Relaxed surfaces of Mg14Pt16Tl3 (P4/mmm)

Miller indices refer to the conventional cell with roughly a = 4.1 Å, c = 32.5 Å. A slab's termination, or an adsorbate's site, needn't be the most stable one. Unless it was free, the lattice is the bulk crystal's, which may come from another functional.

A (001) slab (28 Mg, 32 Pt and 6 Tl atoms), relaxed in RPBE:
66
Lattice="4.2399 0 0 0 8.4797 0 0 0 47.5761" pbc="T T F"
Tl 0 4.661 8.906
Tl 0 8.058 8.906
Tl 2.12 2.12 9.012
Pt 0 2.12 11.128
Pt 2.12 4.289 11.151
Pt 0 6.36 11.233
Pt 2.12 8.431 11.151
Mg 0 0.019 12.935
Mg 2.12 2.12 12.893
Mg 0 4.221 12.935
Mg 2.12 6.36 12.959
Pt 2.12 0.013 14.758
Pt 0 2.12 14.754
Pt 2.12 4.227 14.758
Pt 0 6.36 14.755
Mg 0 -0.001 16.556
Mg 2.12 2.12 16.562
Mg 0 4.24 16.556
Mg 2.12 6.36 16.55
Pt 0 2.12 18.362
Pt 2.12 4.242 18.361
Pt 0 6.36 18.36
Pt 2.12 8.477 18.361
Mg 0 0 20.171
Mg 2.12 2.12 20.17
Mg 0 4.24 20.171
Mg 2.12 6.36 20.172
Pt 0 2.12 21.977
Pt 2.12 4.242 21.979
Pt 0 6.36 21.982
Pt 2.12 8.478 21.979
Mg 0 0 23.788
Mg 2.12 2.12 23.785
Mg 0 4.24 23.788
Mg 2.12 6.36 23.791
Pt 2.12 0.002 25.597
Pt 0 2.12 25.595
Pt 2.12 4.238 25.597
Pt 0 6.36 25.599
Mg 0 0 27.405
Mg 2.12 2.12 27.404
Mg 0 4.239 27.405
Mg 2.12 6.36 27.406
Pt 2.12 0.002 29.215
Pt 0 2.12 29.216
Pt 2.12 4.238 29.215
Pt 0 6.36 29.214
Mg 0 0.001 31.02
Mg 2.12 2.12 31.026
Mg 0 4.239 31.02
Mg 2.12 6.36 31.015
Pt 0 2.12 32.821
Pt 2.12 4.253 32.818
Pt 0 6.36 32.822
Pt 2.12 8.466 32.818
Mg 2.12 2.12 34.617
Mg 0 4.259 34.641
Mg 0 8.461 34.641
Mg 2.12 6.36 34.683
Pt 0 2.12 36.343
Pt 2.12 0.049 36.425
Pt 2.12 4.191 36.425
Pt 0 6.36 36.448
Tl 2.12 6.36 38.564
Tl 0 0.421 38.67
Tl 0 3.818 38.67

A (001) slab with H added as an adsorbate (1 H, 56 Mg, 64 Pt and 12 Tl atoms), relaxed in RPBE with the first 126 atoms held:
133
Lattice="8.4797 0 0 0 8.4797 0 0 0 47.5761" pbc="T T F"
Tl 0 4.661 7.656
Tl 4.24 4.661 7.656
Tl 0 8.058 7.656
Tl 4.24 8.058 7.656
Tl 2.12 2.12 7.762
Tl 6.36 2.12 7.762
Pt 0 2.12 9.878
Pt 4.24 2.12 9.878
Pt 2.12 4.289 9.901
Pt 6.36 4.289 9.901
Pt 2.12 8.431 9.901
Pt 6.36 8.431 9.901
Pt 0 6.36 9.983
Pt 4.24 6.36 9.983
Mg 2.12 2.12 11.643
Mg 6.36 2.12 11.643
Mg 0 0.019 11.685
Mg 4.24 0.019 11.685
Mg 0 4.221 11.685
Mg 4.24 4.221 11.685
Mg 2.12 6.36 11.709
Mg 6.36 6.36 11.709
Pt 2.12 0.013 13.508
Pt 6.36 0.013 13.508
Pt 0 2.12 13.504
Pt 4.24 2.12 13.504
Pt 2.12 4.227 13.508
Pt 6.36 4.227 13.508
Pt 0 6.36 13.505
Pt 4.24 6.36 13.505
Mg 0 -0.001 15.306
Mg 4.24 -0.001 15.306
Mg 2.12 2.12 15.312
Mg 6.36 2.12 15.312
Mg 0 4.24 15.306
Mg 4.24 4.24 15.306
Mg 2.12 6.36 15.3
Mg 6.36 6.36 15.3
Pt 0 2.12 17.112
Pt 4.24 2.12 17.112
Pt 2.12 4.242 17.111
Pt 6.36 4.242 17.111
Pt 0 6.36 17.11
Pt 4.24 6.36 17.11
Pt 2.12 8.477 17.111
Pt 6.36 8.477 17.111
Mg 0 0 18.921
Mg 4.24 0 18.921
Mg 2.12 2.12 18.92
Mg 6.36 2.12 18.92
Mg 0 4.24 18.921
Mg 4.24 4.24 18.921
Mg 2.12 6.36 18.922
Mg 6.36 6.36 18.922
Pt 0 2.12 20.727
Pt 4.24 2.12 20.727
Pt 2.12 4.242 20.729
Pt 6.36 4.242 20.729
Pt 0 6.36 20.732
Pt 4.24 6.36 20.732
Pt 2.12 8.478 20.729
Pt 6.36 8.478 20.729
Mg 0 0 22.538
Mg 4.24 0 22.538
Mg 2.12 2.12 22.535
Mg 6.36 2.12 22.535
Mg 0 4.24 22.538
Mg 4.24 4.24 22.538
Mg 2.12 6.36 22.541
Mg 6.36 6.36 22.541
Pt 2.12 0.002 24.347
Pt 6.36 0.002 24.347
Pt 0 2.12 24.345
Pt 4.24 2.12 24.345
Pt 2.12 4.238 24.347
Pt 6.36 4.238 24.347
Pt 0 6.36 24.349
Pt 4.24 6.36 24.349
Mg 0 0 26.155
Mg 4.24 0 26.155
Mg 2.12 2.12 26.154
Mg 6.36 2.12 26.154
Mg 0 4.239 26.155
Mg 4.24 4.239 26.155
Mg 2.12 6.36 26.156
Mg 6.36 6.36 26.156
Pt 2.12 0.002 27.965
Pt 6.36 0.002 27.965
Pt 0 2.12 27.966
Pt 4.24 2.12 27.966
Pt 2.12 4.238 27.965
Pt 6.36 4.238 27.965
Pt 0 6.36 27.964
Pt 4.24 6.36 27.964
Mg 0 0.001 29.77
Mg 4.24 0.001 29.77
Mg 2.12 2.12 29.776
Mg 6.36 2.12 29.776
Mg 0 4.239 29.77
Mg 4.24 4.239 29.77
Mg 2.12 6.36 29.765
Mg 6.36 6.36 29.765
Pt 0 2.12 31.571
Pt 4.24 2.12 31.571
Pt 2.12 4.253 31.568
Pt 6.36 4.253 31.568
Pt 0 6.36 31.572
Pt 4.24 6.36 31.572
Pt 2.12 8.466 31.568
Pt 6.36 8.466 31.568
Mg 2.12 2.12 33.367
Mg 6.36 2.12 33.367
Mg 0 4.259 33.391
Mg 4.24 4.259 33.391
Mg 2.12 6.36 33.433
Mg 6.36 6.36 33.433
Mg 0 8.461 33.391
Mg 4.24 8.461 33.391
Pt 0 2.12 35.093
Pt 4.24 2.12 35.093
Pt 2.12 0.049 35.175
Pt 6.36 0.049 35.175
Pt 2.12 4.191 35.175
Pt 6.36 4.191 35.175
Pt 0 6.36 35.198
Pt 4.24 6.36 35.198
H 1.605 2.588 35.644
Tl 2.08 6.322 37.303
Tl 6.346 6.392 37.273
Tl 4.198 0.416 37.438
Tl 8.462 0.411 37.463
Tl 4.274 3.817 37.456
Tl 8.309 3.802 37.583

A (001) slab with H added as an adsorbate (1 H, 56 Mg, 64 Pt and 12 Tl atoms), relaxed in RPBE with the first 126 atoms held:
133
Lattice="8.4797 0 0 0 8.4797 0 0 0 47.5761" pbc="T T F"
Tl 0 4.661 7.656
Tl 4.24 4.661 7.656
Tl 0 8.058 7.656
Tl 4.24 8.058 7.656
Tl 2.12 2.12 7.762
Tl 6.36 2.12 7.762
Pt 0 2.12 9.878
Pt 4.24 2.12 9.878
Pt 2.12 4.289 9.901
Pt 6.36 4.289 9.901
Pt 2.12 8.431 9.901
Pt 6.36 8.431 9.901
Pt 0 6.36 9.983
Pt 4.24 6.36 9.983
Mg 2.12 2.12 11.643
Mg 6.36 2.12 11.643
Mg 0 0.019 11.685
Mg 4.24 0.019 11.685
Mg 0 4.221 11.685
Mg 4.24 4.221 11.685
Mg 2.12 6.36 11.709
Mg 6.36 6.36 11.709
Pt 2.12 0.013 13.508
Pt 6.36 0.013 13.508
Pt 0 2.12 13.504
Pt 4.24 2.12 13.504
Pt 2.12 4.227 13.508
Pt 6.36 4.227 13.508
Pt 0 6.36 13.505
Pt 4.24 6.36 13.505
Mg 0 -0.001 15.306
Mg 4.24 -0.001 15.306
Mg 2.12 2.12 15.312
Mg 6.36 2.12 15.312
Mg 0 4.24 15.306
Mg 4.24 4.24 15.306
Mg 2.12 6.36 15.3
Mg 6.36 6.36 15.3
Pt 0 2.12 17.112
Pt 4.24 2.12 17.112
Pt 2.12 4.242 17.111
Pt 6.36 4.242 17.111
Pt 0 6.36 17.11
Pt 4.24 6.36 17.11
Pt 2.12 8.477 17.111
Pt 6.36 8.477 17.111
Mg 0 0 18.921
Mg 4.24 0 18.921
Mg 2.12 2.12 18.92
Mg 6.36 2.12 18.92
Mg 0 4.24 18.921
Mg 4.24 4.24 18.921
Mg 2.12 6.36 18.922
Mg 6.36 6.36 18.922
Pt 0 2.12 20.727
Pt 4.24 2.12 20.727
Pt 2.12 4.242 20.729
Pt 6.36 4.242 20.729
Pt 0 6.36 20.732
Pt 4.24 6.36 20.732
Pt 2.12 8.478 20.729
Pt 6.36 8.478 20.729
Mg 0 0 22.538
Mg 4.24 0 22.538
Mg 2.12 2.12 22.535
Mg 6.36 2.12 22.535
Mg 0 4.24 22.538
Mg 4.24 4.24 22.538
Mg 2.12 6.36 22.541
Mg 6.36 6.36 22.541
Pt 2.12 0.002 24.347
Pt 6.36 0.002 24.347
Pt 0 2.12 24.345
Pt 4.24 2.12 24.345
Pt 2.12 4.238 24.347
Pt 6.36 4.238 24.347
Pt 0 6.36 24.349
Pt 4.24 6.36 24.349
Mg 0 0 26.155
Mg 4.24 0 26.155
Mg 2.12 2.12 26.154
Mg 6.36 2.12 26.154
Mg 0 4.239 26.155
Mg 4.24 4.239 26.155
Mg 2.12 6.36 26.156
Mg 6.36 6.36 26.156
Pt 2.12 0.002 27.965
Pt 6.36 0.002 27.965
Pt 0 2.12 27.966
Pt 4.24 2.12 27.966
Pt 2.12 4.238 27.965
Pt 6.36 4.238 27.965
Pt 0 6.36 27.964
Pt 4.24 6.36 27.964
Mg 0 0.001 29.77
Mg 4.24 0.001 29.77
Mg 2.12 2.12 29.776
Mg 6.36 2.12 29.776
Mg 0 4.239 29.77
Mg 4.24 4.239 29.77
Mg 2.12 6.36 29.765
Mg 6.36 6.36 29.765
Pt 0 2.12 31.571
Pt 4.24 2.12 31.571
Pt 2.12 4.253 31.568
Pt 6.36 4.253 31.568
Pt 0 6.36 31.572
Pt 4.24 6.36 31.572
Pt 2.12 8.466 31.568
Pt 6.36 8.466 31.568
Mg 2.12 2.12 33.367
Mg 6.36 2.12 33.367
Mg 0 4.259 33.391
Mg 4.24 4.259 33.391
Mg 2.12 6.36 33.433
Mg 6.36 6.36 33.433
Mg 0 8.461 33.391
Mg 4.24 8.461 33.391
Pt 0 2.12 35.093
Pt 4.24 2.12 35.093
Pt 2.12 0.049 35.175
Pt 6.36 0.049 35.175
Pt 2.12 4.191 35.175
Pt 6.36 4.191 35.175
Pt 0 6.36 35.198
Pt 4.24 6.36 35.198
H 2.12 1.732 35.523
Tl 6.36 6.328 37.285
Tl 2.12 6.376 37.317
Tl 4.317 0.419 37.492
Tl 8.402 0.419 37.492
Tl 4.242 3.819 37.455
Tl 8.478 3.819 37.455

A (001) slab with H added as an adsorbate (1 H, 56 Mg, 64 Pt and 12 Tl atoms), relaxed in RPBE with the first 126 atoms held:
133
Lattice="8.4797 0 0 0 8.4797 0 0 0 47.5761" pbc="T T F"
Tl 0 4.661 7.656
Tl 4.24 4.661 7.656
Tl 0 8.058 7.656
Tl 4.24 8.058 7.656
Tl 2.12 2.12 7.762
Tl 6.36 2.12 7.762
Pt 0 2.12 9.878
Pt 4.24 2.12 9.878
Pt 2.12 4.289 9.901
Pt 6.36 4.289 9.901
Pt 2.12 8.431 9.901
Pt 6.36 8.431 9.901
Pt 0 6.36 9.983
Pt 4.24 6.36 9.983
Mg 2.12 2.12 11.643
Mg 6.36 2.12 11.643
Mg 0 0.019 11.685
Mg 4.24 0.019 11.685
Mg 0 4.221 11.685
Mg 4.24 4.221 11.685
Mg 2.12 6.36 11.709
Mg 6.36 6.36 11.709
Pt 2.12 0.013 13.508
Pt 6.36 0.013 13.508
Pt 0 2.12 13.504
Pt 4.24 2.12 13.504
Pt 2.12 4.227 13.508
Pt 6.36 4.227 13.508
Pt 0 6.36 13.505
Pt 4.24 6.36 13.505
Mg 0 -0.001 15.306
Mg 4.24 -0.001 15.306
Mg 2.12 2.12 15.312
Mg 6.36 2.12 15.312
Mg 0 4.24 15.306
Mg 4.24 4.24 15.306
Mg 2.12 6.36 15.3
Mg 6.36 6.36 15.3
Pt 0 2.12 17.112
Pt 4.24 2.12 17.112
Pt 2.12 4.242 17.111
Pt 6.36 4.242 17.111
Pt 0 6.36 17.11
Pt 4.24 6.36 17.11
Pt 2.12 8.477 17.111
Pt 6.36 8.477 17.111
Mg 0 0 18.921
Mg 4.24 0 18.921
Mg 2.12 2.12 18.92
Mg 6.36 2.12 18.92
Mg 0 4.24 18.921
Mg 4.24 4.24 18.921
Mg 2.12 6.36 18.922
Mg 6.36 6.36 18.922
Pt 0 2.12 20.727
Pt 4.24 2.12 20.727
Pt 2.12 4.242 20.729
Pt 6.36 4.242 20.729
Pt 0 6.36 20.732
Pt 4.24 6.36 20.732
Pt 2.12 8.478 20.729
Pt 6.36 8.478 20.729
Mg 0 0 22.538
Mg 4.24 0 22.538
Mg 2.12 2.12 22.535
Mg 6.36 2.12 22.535
Mg 0 4.24 22.538
Mg 4.24 4.24 22.538
Mg 2.12 6.36 22.541
Mg 6.36 6.36 22.541
Pt 2.12 0.002 24.347
Pt 6.36 0.002 24.347
Pt 0 2.12 24.345
Pt 4.24 2.12 24.345
Pt 2.12 4.238 24.347
Pt 6.36 4.238 24.347
Pt 0 6.36 24.349
Pt 4.24 6.36 24.349
Mg 0 0 26.155
Mg 4.24 0 26.155
Mg 2.12 2.12 26.154
Mg 6.36 2.12 26.154
Mg 0 4.239 26.155
Mg 4.24 4.239 26.155
Mg 2.12 6.36 26.156
Mg 6.36 6.36 26.156
Pt 2.12 0.002 27.965
Pt 6.36 0.002 27.965
Pt 0 2.12 27.966
Pt 4.24 2.12 27.966
Pt 2.12 4.238 27.965
Pt 6.36 4.238 27.965
Pt 0 6.36 27.964
Pt 4.24 6.36 27.964
Mg 0 0.001 29.77
Mg 4.24 0.001 29.77
Mg 2.12 2.12 29.776
Mg 6.36 2.12 29.776
Mg 0 4.239 29.77
Mg 4.24 4.239 29.77
Mg 2.12 6.36 29.765
Mg 6.36 6.36 29.765
Pt 0 2.12 31.571
Pt 4.24 2.12 31.571
Pt 2.12 4.253 31.568
Pt 6.36 4.253 31.568
Pt 0 6.36 31.572
Pt 4.24 6.36 31.572
Pt 2.12 8.466 31.568
Pt 6.36 8.466 31.568
Mg 2.12 2.12 33.367
Mg 6.36 2.12 33.367
Mg 0 4.259 33.391
Mg 4.24 4.259 33.391
Mg 2.12 6.36 33.433
Mg 6.36 6.36 33.433
Mg 0 8.461 33.391
Mg 4.24 8.461 33.391
Pt 0 2.12 35.093
Pt 4.24 2.12 35.093
Pt 2.12 0.049 35.175
Pt 6.36 0.049 35.175
Pt 2.12 4.191 35.175
Pt 6.36 4.191 35.175
Pt 0 6.36 35.198
Pt 4.24 6.36 35.198
H 2.12 2.12 35.466
Tl 2.12 6.36 37.32
Tl 6.36 6.36 37.284
Tl 4.282 0.417 37.473
Tl 8.437 0.417 37.473
Tl 4.282 3.823 37.473
Tl 8.437 3.823 37.473
